Relaxed surfaces of GaTe (C2/m)

Miller indices refer to the conventional cell with roughly a = 17.6 Å, b = 4.1 Å, c = 10.5 Å, beta = 105.0°. A slab's termination, or an adsorbate's site, needn't be the most stable one. Unless it was free, the lattice is the bulk crystal's, which may come from another functional.

A (20-1) slab (12 Ga and 12 Te atoms), relaxed in r2SCAN+D4:
24
Lattice="4.0859 0 0 2.043 11.822 0 0 0 27.2498" pbc="T T F"
Te 4.1 5.409 7.149
Te 2.058 1.742 7.884
Te 2.057 9.062 7.982
Ga 2.057 4.332 8.482
Ga 4.1 7.52 8.751
Ga 4.1 1.154 9.511
Ga 2.057 10.637 10.158
Ga 2.058 4.285 10.902
Ga 4.1 7.454 11.17
Te 4.101 2.749 11.675
Te 4.1 10.037 11.783
Te 2.058 6.386 12.502
Te 2.028 0.952 14.748
Te 2.029 9.123 15.467
Te 4.071 4.589 15.575
Ga 2.029 11.706 16.079
Ga 2.028 3.053 16.348
Ga 4.072 8.523 17.092
Ga 4.071 6.184 17.738
Ga 2.029 11.64 18.499
Ga 2.029 3.007 18.768
Te 4.072 10.098 19.268
Te 2.028 5.596 19.366
Te 4.072 1.93 20.101
